Relaxed crystal structures

Ca2SnGe2 (P4/mbm), relaxed in r2SCAN+rVV10:
{"group": "P4/mbm", "cell": {"a": 7.38, "c": 4.437}, "sites": [["Ca", "4g", 0.1772, 0.6772, 0], ["Sn", "2b", 0, 0, 0.5], ["Ge", "4h", 0.3806, 0.8806, 0.5]]}

K2Cd3SnAs4 (Cm), relaxed in r2SCAN+rVV10:
{"group": "Cm", "cell": {"a": 17.93, "b": 4.42, "c": 7.673, "beta": 115.4}, "sites": [["K", "2a", 0, 0, 0], ["K", "2a", 0.4949, 0, 0.4807], ["Cd", "2a", 0.1692, 0, 0.5107], ["Cd", "2a", 0.294, 0, 0.9657], ["Cd", "2a", 0.6709, 0, 0.9809], ["Sn", "2a", 0.8072, 0, 0.4555], ["As", "2a", 0.1202, 0, 0.7826], ["As", "2a", 0.3592, 0, 0.6877], ["As", "2a", 0.644, 0, 0.3], ["As", "2a", 0.8601, 0, 0.183]]}

Tl4Sn (R-3m), relaxed in r2SCAN+rVV10:
{"group": "R-3m", "cell": {"a": 3.433, "c": 41.968}, "sites": [["Tl", "6c", 0, 0, 0.2006], ["Tl", "6c", 0, 0, 0.3983], ["Sn", "3a", 0, 0, 0]]}
